Relaxed structures from a DFT study of the reaction B-C + H2 → B-H + H-C of one molecule with one B-C bond in amorphous SiBCN with 8% H (modelled as Si28B24N54C8H10)

They can include metastable forms, forms that only their symmetry keeps from distorting, and reference structures, such as a clean host or a free molecule. Many lattices were held, and may come from another functional. Learned potentials proposed many of the starting structures, and made any amorphous part.

A cell of the film after the reaction (24 B, 8 C, 12 H, 54 N and 28 Si atoms), relaxed in r2SCAN+rVV10:
126
Lattice="11.104 -0.0794 -0.009 -0.0814 11.1302 0.3757 -0.0096 0.3697 10.8631" pbc="T T T"
N 5.658 5.504 0.339
N 10.9 7.204 0.263
Si 5.962 3.846 0.363
C 2.488 7.555 0.476
N 3.885 10.214 0.454
N 9.092 8.97 0.553
B 8.121 7.854 0.709
N 10.784 3.31 0.762
N 2.232 4.808 0.799
N 10.952 10.349 1.138
Si 5.738 8.374 1.245
H 5.563 5.854 1.301
B 2.195 6.171 1.277
B 9.477 10.176 1.282
C 2.146 1.747 1.4
B 4.832 10.871 1.408
Si 3.9 2.33 1.522
Si 1.309 3.426 1.464
Si 2.949 9.054 1.562
N 8.959 0.05 1.777
Si 10.692 6.469 1.813
N 7.156 7.533 1.791
N 4.621 0.841 1.887
B 9.963 3.629 1.937
C 6.01 10.047 1.904
N 6.134 3.375 1.978
N 9.575 5.011 2.184
B 0.48 9.974 2.34
N 1.263 6.385 2.4
C 4.315 8.243 2.48
N 1.928 10.05 2.588
Si 2.086 0.554 2.85
B 5.086 4.238 2.771
N 9.91 7.503 2.83
N 3.915 3.408 2.89
Si 7.371 10.744 2.878
B 6.991 2.819 3
N 9.923 2.622 3.116
B 5.043 9.464 3.099
B 8.484 5.076 3.229
N 5.272 5.518 3.164
Si 10.038 0.122 3.268
N 1.16 3.407 3.291
B 0.193 2.325 3.358
B 9.583 8.793 3.353
N 0.482 0.97 3.498
N 10.66 9.693 3.462
Si 4.929 0.693 3.619
C 6.781 1.236 3.601
N 7.845 3.827 3.622
Si 7.321 7.479 3.585
Si 4.453 6.852 3.715
B 1.495 6.58 3.806
C 8.143 9.093 3.878
Si 2.761 2.953 4.03
B 9.834 6.619 3.979
N 3.193 1.214 4.098
N 8.428 6.198 4.172
N 4.904 10.112 4.404
N 2.84 6.561 4.52
N 8.948 0.117 4.625
Si 9.139 3.124 4.59
C 0.151 6.387 4.643
N 5.865 7.577 4.555
B 7.849 1.125 4.749
H 6.039 4.174 4.933
B 8.124 9.97 5.128
Si 0.641 4.594 5.171
N 2.315 3.896 5.395
Si 5.657 8.964 5.543
N 8.165 2.187 5.668
N 10.266 3.821 5.686
N 6.003 3.652 5.815
Si 2.875 5.453 5.875
N 7.107 9.744 6.116
H 0.778 9.207 6.151
B 7.354 3.227 6.279
Si 0.141 6.945 6.45
N 4.361 5.389 6.67
B 5.113 4.101 6.81
N 1.221 5.57 6.783
H 8.916 6.698 6.853
N 4.825 8.294 6.881
N 0.716 8.536 6.918
H 7.074 10.268 6.987
Si 9.674 4.512 7.228
N 9.784 6.254 7.157
N 8.02 4.018 7.357
H 4.174 8.897 7.391
Si 4.901 6.728 7.633
H 3.362 1.631 7.897
N 5.419 3.427 8.09
B 1.055 4.856 8.106
N 4.107 1.194 8.454
N 10.896 4.133 8.467
Si 6.805 4.44 8.537
N 6.302 6.148 8.498
B 5.283 2.044 8.565
Si 1.17 8.932 8.566
N 2.278 5.077 8.825
N 3.729 7.04 8.848
B 2.444 6.501 8.865
N 2.796 9.601 9
H 6.18 1.585 9.223
N 1.245 7.306 9.154
H 9.384 1.417 9.631
N 10.402 1.498 9.646
H 8.533 7.575 9.583
N -0.073 9.694 9.605
Si 3.188 11.085 9.8
N 1.814 0.657 9.919
Si 11.027 3.107 9.916
Si 3.722 8.347 9.956
N 1.618 3.048 10.088
N 7.266 3.943 10.114
Si 6.341 6.927 10.084
H 4.39 2.527 10.188
Si 2.789 4.301 10.233
N 7.973 7.371 10.41
N 5.406 8.401 10.403
Si 0.151 11.257 10.371
H 8.108 4.405 10.474
B 1.131 7.595 10.568
B 10.308 8.825 10.68
B 1.916 1.82 10.784
C 4.331 3.449 10.764

A cell of the film after the gas was taken out (24 B, 8 C, 10 H, 54 N and 28 Si atoms), relaxed in r2SCAN+rVV10:
124
Lattice="11.104 -0.0794 -0.009 -0.0814 11.1302 0.3757 -0.0096 0.3697 10.8631" pbc="T T T"
Si 5.909 3.875 0.327
N 5.572 5.53 0.304
N 10.866 7.231 0.262
C 2.452 7.58 0.483
N 3.812 10.191 0.516
N 9.051 8.99 0.561
B 8.088 7.867 0.729
N 10.751 3.355 0.761
N 2.237 4.821 0.794
N 10.909 10.369 1.153
H 5.437 5.873 1.263
B 2.17 6.186 1.27
Si 5.703 8.382 1.27
B 9.435 10.196 1.294
C 2.105 1.766 1.387
Si 3.884 2.295 1.403
Si 1.284 3.45 1.442
B 4.787 10.851 1.429
Si 2.898 9.051 1.603
N 8.916 0.074 1.782
Si 10.657 6.497 1.814
N 7.121 7.539 1.81
N 4.584 0.836 1.879
N 6.091 3.397 1.933
B 9.927 3.668 1.936
C 5.977 10.05 1.922
N 9.533 5.046 2.181
N 1.231 6.396 2.394
B 0.436 9.999 2.36
C 4.278 8.247 2.501
N 1.881 10.065 2.616
B 5.028 4.245 2.731
Si 2.047 0.583 2.845
N 3.863 3.408 2.773
N 9.88 7.534 2.834
Si 7.33 10.769 2.887
B 6.941 2.851 2.974
N 9.878 2.662 3.115
B 5.005 9.474 3.114
B 8.438 5.109 3.222
N 5.21 5.507 3.184
Si 9.995 0.157 3.273
B 0.151 2.361 3.345
N 1.121 3.436 3.26
B 9.544 8.821 3.366
N 0.44 1.006 3.488
N 10.613 9.725 3.482
Si 4.883 0.722 3.609
C 6.733 1.271 3.593
N 7.786 3.861 3.607
Si 7.29 7.501 3.602
Si 4.421 6.859 3.727
B 1.464 6.606 3.801
C 8.105 9.118 3.89
Si 2.729 2.993 3.968
B 9.803 6.647 3.981
N 3.16 1.255 4.083
N 8.399 6.222 4.177
N 4.864 10.139 4.41
N 2.805 6.601 4.523
N 8.897 0.155 4.626
Si 9.086 3.168 4.585
C 0.122 6.42 4.643
N 5.832 7.591 4.567
B 7.799 1.166 4.746
H 5.947 4.118 5.004
B 8.082 10.003 5.133
Si 0.605 4.628 5.172
N 2.293 3.94 5.343
Si 5.618 8.989 5.543
N 8.115 2.229 5.666
N 10.219 3.862 5.682
N 5.928 3.623 5.904
Si 2.845 5.483 5.866
H 0.757 9.239 6.148
N 7.065 9.772 6.121
B 7.304 3.241 6.317
Si 0.116 6.98 6.453
N 4.317 5.423 6.686
N 1.188 5.587 6.776
B 5.053 4.126 6.891
H 8.889 6.751 6.87
N 4.771 8.334 6.875
N 0.697 8.574 6.921
H 7.04 10.286 6.998
Si 9.631 4.55 7.229
N 9.754 6.292 7.159
N 7.966 4.059 7.369
H 4.104 8.929 7.371
Si 4.863 6.776 7.638
H 4.555 1.065 7.857
B 1.024 4.889 8.106
N 5.327 3.575 8.229
N 10.859 4.169 8.465
N 6.297 6.248 8.485
Si 6.765 4.531 8.555
Si 1.148 8.992 8.569
N 4.253 1.293 8.806
N 2.245 5.127 8.829
B 2.417 6.551 8.872
N 3.699 7.097 8.86
N 2.788 9.687 9.011
B 4.644 2.65 9.176
N 1.223 7.365 9.153
H 8.503 7.575 9.611
N 10.996 9.653 9.604
H 9.34 1.461 9.675
N 10.357 1.537 9.667
N 1.757 0.7 9.935
Si 10.983 3.151 9.919
Si 3.149 11.149 9.891
Si 3.695 8.409 9.973
N 1.574 3.098 10.093
N 7.251 4.014 10.118
Si 6.301 6.975 10.088
Si 2.779 4.324 10.216
N 7.94 7.376 10.437
N 5.38 8.445 10.424
Si 0.102 11.292 10.389
H 8.071 4.492 10.504
C 4.346 3.358 10.586
B 1.099 7.633 10.571
B 10.271 8.854 10.684
B 1.857 1.863 10.782

A cell of the film with the gas or its products, at a minimum along the reaction's path (24 B, 8 C, 12 H, 54 N and 28 Si atoms), relaxed in r2SCAN+rVV10:
126
Lattice="10.8707 -0.2289 -0.0519 -0.2231 10.5665 0.1916 -0.0563 0.1841 11.2328" pbc="T T T"
H 7.132 0.175 0.078
H 8.919 4.287 0.087
N 10.809 0.027 0.346
Si 4.979 7.124 0.448
N 2.232 1.07 0.635
N 3.287 4.337 0.624
H 2.534 3.669 0.725
Si 8.483 2.154 0.804
N 9.21 3.695 0.867
B 0.846 1.235 0.98
N 6.675 7.386 0.981
N 8.7 8.917 1.063
B 9.357 10.242 1.184
Si 5.675 3.015 1.528
N 3.846 6.84 1.642
N 9 0.763 1.714
N 6.967 1.972 1.674
N 4.17 10.159 1.701
Si 3.268 0.857 1.979
N 0.582 2.136 2.047
Si 3.914 5.14 2.044
B 9.312 4.292 2.189
Si 7.086 5.976 2.212
Si 7.567 8.466 2.328
N 4.328 2.207 2.511
C 5.778 4.637 2.461
N 8.68 5.495 2.563
Si 7.629 0.848 2.761
N 6.749 9.825 2.899
B 0.481 3.182 3.035
B 0.632 1.116 3.137
Si 5.046 9.682 3.122
N 10.053 3.566 3.201
Si 3.203 7.187 3.183
H 0.9 7.551 3.307
C 2.054 0.515 3.424
N 2.801 5.419 3.363
N 1.774 8.043 3.508
C 7.354 7.211 3.615
N 4.537 8.194 3.79
N 10.482 0.92 4.094
B 8.506 6.118 4.106
N 5.185 0.237 4.193
N 7.912 1.798 4.199
Si 4.752 1.853 4.205
B 2.322 1.878 4.322
Si 9.513 2.396 4.312
C 1.49 3.173 4.291
B 2.489 4.41 4.439
Si 6.223 4.518 4.429
Si 1.585 9.429 4.489
Si 5.83 7.402 4.609
N 5.201 5.841 4.864
N 9.743 6.647 4.855
N 7.815 5.015 4.993
H 10.393 5.866 4.981
N -0.037 9.508 5.146
B 0.107 0.35 5.275
N 3.397 1.792 5.299
C 5.772 2.906 5.296
H 4.991 10.328 5.288
B 7.125 2.051 5.422
N 3.266 4.516 5.624
B 0.669 2.589 5.687
B 4.027 5.769 5.661
N 10.19 2.874 5.847
Si 10.168 7.933 5.924
N 2.54 9.41 5.931
N 6.094 8.013 6.232
Si 2.822 0.492 6.294
C 0.977 1.144 6.405
Si 4.308 3.484 6.511
B 7.949 5.166 6.466
N 7.81 1.513 6.593
B 7.491 7.702 6.602
N 8.639 8.59 6.705
C 3.688 6.779 6.76
N 0.676 7.588 6.957
Si 2.386 8.033 7.021
H 6.207 10.196 6.954
Si 9.127 2.586 7.129
B 5.037 7.493 7.067
N 7.667 6.4 7.231
N 8.147 3.997 7.339
H 5.539 10.314 7.28
H 0.508 6.69 7.419
N 5.231 4.707 7.452
N 3.886 0.267 7.632
B 7.226 1.159 7.869
N 3.542 2.817 7.951
B 4.283 5.755 8.088
Si 0.346 0.776 8.163
Si 6.622 4 8.168
Si 8.589 9.282 8.324
N 9.959 1.774 8.502
N 5.186 7.17 8.547
N 8.035 0.191 8.628
Si 4.545 1.563 8.568
C 6.276 2.171 8.629
N 2.933 8.625 8.631
N 10.202 9.622 8.691
B 2.718 10.085 8.71
Si 6.976 6.685 8.813
H -0.023 9.07 8.843
B 2.935 3.717 8.927
N 1.806 0.323 9.091
N 3.386 5.081 9.213
B 8.796 1.274 9.299
B 4.152 8.132 9.26
N 6.954 5.119 9.526
N 7.776 8.108 9.474
N 2.04 3.003 9.797
B 6.721 2.452 10.114
N 4.177 0.928 10.16
Si 2.495 1.388 10.234
N 8.085 2.016 10.378
H 1.498 3.544 10.462
B 5.989 4.797 10.545
B 3.727 5.123 10.628
N 4.439 8.562 10.613
N 5.911 3.415 10.992
N 5.019 5.793 10.958
Si 7.423 8.743 11.065
N 6.358 10.105 11.169
H 0.099 10.314 11.219
Si 4.66 10.188 11.263

A cell of the film with the gas or its products, at a minimum along the reaction's path (24 B, 8 C, 12 H, 54 N and 28 Si atoms), relaxed in r2SCAN+rVV10:
126
Lattice="10.8707 -0.2289 -0.0519 -0.2231 10.5665 0.1916 -0.0563 0.1841 11.2328" pbc="T T T"
H 7.136 0.173 0.033
H 8.91 4.294 0.071
N 10.799 0.04 0.319
Si 4.981 7.118 0.445
N 2.231 1.06 0.612
N 3.291 4.337 0.622
H 2.537 3.67 0.723
Si 8.483 2.161 0.799
N 9.201 3.707 0.855
B 0.845 1.241 0.955
N 6.678 7.384 0.978
N 8.703 8.919 1.057
B 9.354 10.248 1.171
Si 5.674 3.018 1.523
N 3.854 6.838 1.643
N 8.998 0.766 1.705
N 6.967 1.977 1.668
N 4.171 10.161 1.691
Si 3.264 0.856 1.959
N 0.584 2.146 2.023
Si 3.914 5.14 2.043
B 9.302 4.302 2.176
Si 7.081 5.982 2.212
Si 7.569 8.468 2.325
N 4.324 2.207 2.496
C 5.776 4.638 2.461
N 8.678 5.508 2.553
Si 7.623 0.846 2.751
N 6.744 9.825 2.885
B 0.469 3.188 3.015
B 0.627 1.122 3.111
Si 5.044 9.686 3.118
N 10.036 3.562 3.182
Si 3.205 7.191 3.178
H 0.901 7.554 3.273
C 2.046 0.519 3.401
N 2.8 5.425 3.359
N 1.772 8.046 3.485
C 7.352 7.219 3.619
N 4.534 8.2 3.789
N 10.476 0.922 4.066
B 8.506 6.12 4.098
N 5.193 0.243 4.191
N 7.9 1.787 4.195
Si 4.745 1.856 4.191
B 2.311 1.889 4.295
Si 9.497 2.392 4.291
C 1.476 3.183 4.274
B 2.482 4.417 4.432
Si 6.22 4.523 4.422
Si 1.574 9.43 4.466
Si 5.83 7.422 4.62
N 5.211 5.854 4.873
N 9.743 6.643 4.85
N 7.816 5.01 4.975
H 10.393 5.862 4.975
N -0.049 9.507 5.121
B 0.097 0.35 5.248
N 3.383 1.802 5.269
C 5.762 2.909 5.285
H 5.022 10.34 5.29
B 7.099 2.035 5.414
N 3.263 4.523 5.615
B 0.653 2.586 5.662
B 4.028 5.776 5.657
N 10.169 2.861 5.826
Si 10.169 7.933 5.913
N 2.528 9.412 5.905
N 6.087 8.07 6.244
Si 2.814 0.498 6.255
C 0.967 1.144 6.376
B 7.941 5.161 6.445
Si 4.302 3.488 6.501
N 7.767 1.468 6.587
B 7.485 7.719 6.598
N 8.648 8.586 6.704
C 3.688 6.787 6.751
N 0.68 7.596 6.948
Si 2.39 8.044 7.004
Si 9.111 2.566 7.108
B 5.034 7.508 7.065
N 7.648 6.4 7.206
N 8.127 3.979 7.308
N 5.227 4.702 7.445
H 0.514 6.701 7.414
N 3.895 0.284 7.567
B 7.237 1.165 7.889
N 3.543 2.816 7.941
Si 0.353 0.78 8.137
B 4.291 5.756 8.09
H 5.424 9.734 8.132
Si 6.615 3.992 8.156
Si 8.603 9.283 8.316
Si 4.551 1.553 8.536
N 9.966 1.784 8.482
N 5.18 7.142 8.54
N 8.063 0.199 8.632
C 6.279 2.168 8.633
N 2.958 8.646 8.606
H 5.894 9.614 8.701
N 10.215 9.624 8.681
B 2.742 10.104 8.669
Si 6.973 6.677 8.798
H -0.004 9.076 8.818
B 2.941 3.715 8.921
N 1.82 0.334 9.049
N 3.391 5.077 9.21
B 8.814 1.286 9.297
B 4.16 8.134 9.251
N 6.959 5.111 9.512
N 7.78 8.103 9.464
N 2.047 3 9.791
N 4.176 0.898 10.123
B 6.724 2.453 10.114
Si 2.499 1.381 10.21
N 8.092 2.023 10.373
H 1.512 3.54 10.461
B 5.995 4.794 10.536
B 3.733 5.12 10.624
N 4.429 8.547 10.615
N 5.912 3.414 10.987
N 5.026 5.789 10.953
Si 7.431 8.733 11.061
N 6.359 10.094 11.149
H 0.085 10.326 11.19
Si 4.659 10.175 11.251

A cell of the film after the reaction (24 B, 8 C, 12 H, 54 N and 28 Si atoms), relaxed in r2SCAN+rVV10:
126
Lattice="10.8707 -0.2289 -0.0519 -0.2231 10.5665 0.1916 -0.0563 0.1841 11.2328" pbc="T T T"
H 8.873 4.257 0.062
N 10.827 -0.028 0.372
Si 4.946 7.127 0.46
N 2.232 1.057 0.639
N 3.255 4.341 0.629
Si 8.458 2.103 0.748
H 2.507 3.668 0.735
N 9.167 3.655 0.833
B 0.845 1.207 0.987
N 6.646 7.37 0.997
N 8.699 8.878 1.08
B 9.361 10.202 1.185
N 6.943 1.929 1.631
Si 5.674 3.008 1.552
N 8.991 0.737 1.68
N 3.828 6.836 1.661
N 4.182 10.161 1.704
Si 3.268 0.849 1.981
N 0.568 2.12 2.04
Si 3.89 5.135 2.049
B 9.278 4.257 2.159
Si 7.062 5.962 2.218
Si 7.561 8.448 2.346
N 4.32 2.202 2.519
C 5.757 4.628 2.478
N 8.653 5.463 2.545
Si 7.621 0.829 2.721
N 6.746 9.808 2.908
B 0.466 3.173 3.021
B 0.617 1.107 3.135
Si 5.043 9.681 3.135
N 10.035 3.551 3.176
Si 3.193 7.184 3.199
H 0.892 7.548 3.313
C 2.042 0.512 3.425
N 2.776 5.418 3.367
N 1.764 8.042 3.515
C 7.347 7.193 3.625
N 4.53 8.194 3.8
N 10.462 0.907 4.09
N 7.891 1.807 4.137
B 8.497 6.093 4.102
N 5.188 0.236 4.209
Si 4.741 1.849 4.212
B 2.305 1.88 4.318
Si 9.5 2.39 4.297
C 1.468 3.17 4.286
B 2.463 4.413 4.44
Si 6.197 4.521 4.43
Si 1.572 9.429 4.492
Si 5.823 7.404 4.621
N 9.745 6.615 4.838
N 5.184 5.847 4.869
N 7.797 5.002 4.992
H 10.396 5.832 4.952
N -0.054 9.493 5.145
B 0.091 0.337 5.271
N 3.38 1.802 5.293
C 5.763 2.908 5.296
H 5.027 10.339 5.311
B 7.115 2.049 5.356
N 3.239 4.528 5.625
B 0.642 2.588 5.684
B 4.014 5.775 5.672
N 10.163 2.881 5.842
Si 10.178 7.894 5.914
N 2.525 9.417 5.931
N 6.093 8.029 6.239
Si 2.823 0.497 6.292
C 0.958 1.138 6.397
N 7.845 1.517 6.518
Si 4.27 3.489 6.512
B 7.911 5.154 6.465
B 7.483 7.686 6.615
N 8.676 8.519 6.746
C 3.682 6.796 6.768
N 0.688 7.559 6.935
H 6.431 10.182 6.944
Si 2.382 8.045 7.02
Si 9.087 2.603 7.125
B 5.031 7.518 7.076
B 7.491 0.332 7.19
N 7.621 6.38 7.239
N 8.077 3.982 7.339
N 5.179 4.737 7.438
H 0.541 6.648 7.378
N 3.922 0.268 7.606
N 3.468 2.818 7.931
H 6.822 1.781 8.125
B 4.238 5.769 8.079
Si 0.333 0.76 8.152
Si 6.559 4.059 8.187
Si 8.678 9.118 8.402
N 8.083 0.043 8.501
N 9.898 1.742 8.465
Si 4.503 1.58 8.56
N 5.181 7.203 8.557
N 2.922 8.643 8.63
C 6.138 2.345 8.72
N 10.269 9.563 8.728
B 2.737 10.105 8.697
Si 6.951 6.679 8.83
B 2.892 3.721 8.922
H 0.103 9.072 8.922
N 1.818 0.354 9.065
B 8.716 1.2 9.186
N 3.351 5.085 9.213
B 4.139 8.146 9.268
N 6.917 5.134 9.545
N 7.843 8.001 9.538
N 2.013 3.005 9.813
B 6.685 2.489 10.141
N 4.164 0.916 10.153
Si 2.485 1.391 10.238
N 8.03 1.926 10.322
H 1.488 3.549 10.489
B 5.96 4.814 10.571
B 3.69 5.127 10.63
N 4.395 8.559 10.633
N 5.914 3.447 11.043
N 4.978 5.802 10.964
H 7.109 0.347 11.101
Si 7.423 8.688 11.091
N 6.365 10.059 11.116
Si 4.664 10.184 11.257
H 0.13 10.256 11.259

A cell of the film with the gas or its products, at a minimum along the reaction's path (24 B, 8 C, 12 H, 54 N and 28 Si atoms), relaxed in r2SCAN+rVV10:
126
Lattice="10.8446 0.0363 -0.2325 0.0377 11.1321 0.0623 -0.2344 0.0622 10.9848" pbc="T T T"
H 9.358 9.712 -0.114
N 6.239 0.449 0.057
N 4.553 4.078 0.095
H 8.744 0.949 0.181
N 8.005 6.831 0.153
B 2.172 7.223 0.265
N 4.064 1.271 0.375
Si 3.364 2.828 0.363
C 7.322 4.05 0.541
N 3.594 7.667 0.492
N 8.367 1.816 0.556
H 9.278 9.647 0.629
H 0.177 7.714 0.738
B 5.785 4.559 0.848
N 1.132 8.03 0.902
C 1.297 11.076 1.017
B 6.212 9.012 1.284
Si 5.233 0.367 1.442
N 5.732 5.723 1.733
Si 7.26 6.684 1.671
N 5.07 9.796 1.742
Si 1.193 9.448 1.928
N 2.599 2.611 1.984
B 8.072 4.265 1.995
Si 1.552 1.265 2.095
Si 3.917 8.509 2.069
Si 7.754 1.646 2.171
N 6.958 8.271 2.273
N 8.572 0.244 2.608
N 6.088 1.19 2.643
N 8.221 5.61 2.552
H 2.716 5.158 2.779
N 2.646 9.325 2.818
N 8.36 3.143 2.889
N 10.81 9.672 2.873
H 8.004 10.643 3.029
Si 10.112 0.081 3.248
Si 4.87 5.729 3.224
N 0.34 1.441 3.288
N 3.504 4.725 3.26
N 4.378 7.369 3.341
Si 3.263 3.071 3.579
B 6.706 8.32 3.708
Si 5.338 0.887 4.219
Si 7.652 5.754 4.152
B 2.8 9.953 4.174
N 6.029 5.099 4.417
C 3.613 0.105 4.452
B 0.633 2.297 4.45
N 4.693 2.558 4.474
N 7.4 7.387 4.521
N 5.695 9.029 4.504
Si 8.751 3.304 4.604
B 4.623 8.083 4.607
N 2.024 2.611 4.726
Si 0.058 9.223 4.832
N 8.891 4.999 5.016
H 10.422 6.973 4.967
C 9.997 10.844 5.063
N 10.39 2.711 5.211
N 10.087 7.897 5.225
N 7.284 2.803 5.336
Si 5.766 3.647 5.318
C 1.811 9.092 5.284
N 6.714 11.102 5.28
H 6.981 7.413 5.451
B 6.074 9.838 5.624
Si 2.766 1.29 5.729
H 2.618 4.039 5.681
N 3.948 7.87 5.842
Si 8.392 10.823 5.856
B 2.499 7.852 6
H 7.343 2.146 6.101
N 2.881 4.866 6.224
B 9.082 7.942 6.226
N 1.385 0.359 6.301
Si 10.549 0.956 6.342
B 8.917 5.309 6.418
B 2.016 10.15 6.392
N 8.463 9.218 6.61
B 1.834 5.564 6.938
N 8.731 6.655 6.932
N 8.831 0.898 6.978
Si 10.67 3.55 6.973
N 5.081 3.8 6.957
N 5.881 9.379 7.042
N 9.091 4.102 7.242
B 3.882 4.617 7.229
N 2.112 6.988 7.178
Si 4.331 8.761 7.287
N 3.093 9.959 7.328
H 5.689 0.6 7.536
C 3.387 1.794 7.513
B 4.89 2.435 7.477
N 6.033 1.554 7.642
N 0.879 4.779 7.764
N 0.282 2.073 7.894
Si 7.405 9.282 7.909
Si 7.68 1.279 8.23
B 3.173 6.759 8.203
Si 3.278 0.105 8.321
B 8.17 6.628 8.253
B 8.343 4.021 8.472
Si 1.811 2.054 8.654
C 3.469 5.253 8.677
N 4.033 7.824 8.679
N 7.952 5.34 8.922
N 7.695 7.875 8.867
N 7.484 10.718 8.913
N 7.992 2.773 9.195
Si 1.827 4.82 9.325
N 1.898 0.428 9.353
N 4.619 10.964 9.373
B 4.396 5.053 9.926
N 1.963 3.182 10.001
Si 6.16 10.428 9.955
N 5.462 6.028 10.064
Si 4.684 7.607 10.261
B 7.305 7.918 10.251
B 4.718 0.757 10.394
Si 7.1 5.529 10.355
N 1.427 6.09 10.49
B 1.522 0.174 10.618
H 0.413 6.076 10.636
B 7.697 2.882 10.669
C 6.106 8.777 10.717

A cell of the film after the reaction (24 B, 8 C, 12 H, 54 N and 28 Si atoms), relaxed in r2SCAN+rVV10:
126
Lattice="10.8446 0.0363 -0.2325 0.0377 11.1321 0.0623 -0.2344 0.0622 10.9848" pbc="T T T"
H 9.039 8.91 -0.132
N 6.236 0.447 0.103
N 4.574 4.133 0.103
H 8.712 0.978 0.175
N 8.16 6.812 0.185
B 2.117 7.22 0.299
N 4.077 1.317 0.402
Si 3.38 2.873 0.374
C 7.335 4.1 0.53
N 3.532 7.651 0.54
N 8.34 1.845 0.554
H 0.124 7.717 0.795
B 5.82 4.603 0.853
N 1.084 8.031 0.933
C 1.314 11.086 1.023
B 6.158 9.04 1.325
Si 5.215 0.385 1.48
N 5.786 5.79 1.719
Si 7.344 6.732 1.677
N 5.031 9.82 1.816
Si 1.174 9.461 1.94
N 2.6 2.646 1.988
B 8.09 4.288 1.99
Si 1.571 1.281 2.103
Si 3.886 8.511 2.104
Si 7.75 1.658 2.174
N 6.978 8.317 2.275
N 8.593 0.266 2.59
N 8.254 5.623 2.565
N 6.097 1.191 2.676
H 2.77 5.166 2.734
N 2.614 9.32 2.845
N 8.364 3.155 2.885
N 10.8 9.692 2.887
H 8.058 10.586 2.865
N 3.553 4.74 3.23
Si 4.909 5.76 3.215
Si 10.119 0.106 3.253
N 0.353 1.461 3.294
N 4.392 7.389 3.368
Si 3.279 3.093 3.579
B 6.731 8.338 3.721
Si 5.344 0.887 4.247
Si 7.673 5.757 4.154
B 2.794 9.968 4.186
C 3.608 0.127 4.442
N 6.051 5.108 4.409
B 0.645 2.317 4.453
N 4.697 2.568 4.495
N 7.429 7.392 4.514
Si 8.761 3.307 4.599
B 4.643 8.092 4.644
N 5.73 9.02 4.56
N 2.035 2.642 4.726
Si 0.067 9.251 4.845
H 10.438 6.991 4.944
N 8.91 4.997 5.011
C 10.006 10.875 5.072
N 10.401 2.719 5.219
N 10.105 7.91 5.216
N 7.295 2.805 5.335
Si 5.779 3.661 5.321
C 1.82 9.12 5.306
N 6.705 11.1 5.345
H 7.014 7.415 5.446
Si 2.78 1.325 5.731
H 2.64 4.059 5.687
B 6.129 9.804 5.695
N 3.958 7.89 5.877
Si 8.401 10.843 5.87
B 2.505 7.878 6.017
H 7.36 2.172 6.12
N 2.897 4.888 6.228
B 9.099 7.953 6.213
N 1.406 0.386 6.317
Si 10.563 0.974 6.353
B 8.92 5.31 6.407
B 2.052 10.183 6.402
N 8.493 9.235 6.603
B 1.837 5.579 6.932
N 8.73 6.658 6.906
N 8.844 0.907 7.002
Si 10.677 3.564 6.976
N 5.102 3.833 6.965
N 5.961 9.295 7.128
N 9.096 4.113 7.242
B 3.897 4.648 7.236
N 2.09 7.004 7.173
Si 4.359 8.771 7.325
N 3.159 10.013 7.312
H 5.708 0.633 7.542
C 3.399 1.838 7.515
B 4.909 2.469 7.489
N 6.054 1.585 7.657
N 0.891 4.789 7.766
N 0.291 2.092 7.907
Si 7.529 9.28 7.979
B 3.135 6.785 8.211
Si 3.298 0.153 8.319
Si 7.697 1.297 8.253
B 8.257 6.637 8.256
B 8.355 4.04 8.476
Si 1.822 2.082 8.661
C 3.474 5.286 8.686
N 3.952 7.865 8.713
N 7.985 5.367 8.928
N 8.05 7.921 8.929
N 7.507 10.732 8.963
N 8.003 2.801 9.203
Si 1.831 4.838 9.33
N 1.917 0.454 9.358
N 4.639 11.049 9.373
B 4.419 5.108 9.932
N 1.979 3.208 10.009
N 5.478 6.111 10.049
Si 6.144 10.457 9.969
Si 7.109 5.608 10.341
Si 4.588 7.633 10.291
B 4.733 0.801 10.425
B 8.311 7.994 10.364
H 6.661 8.197 10.408
N 1.394 6.095 10.498
B 1.536 0.19 10.622
H 0.378 6.066 10.625
B 7.695 2.923 10.67
C 5.89 8.839 10.763
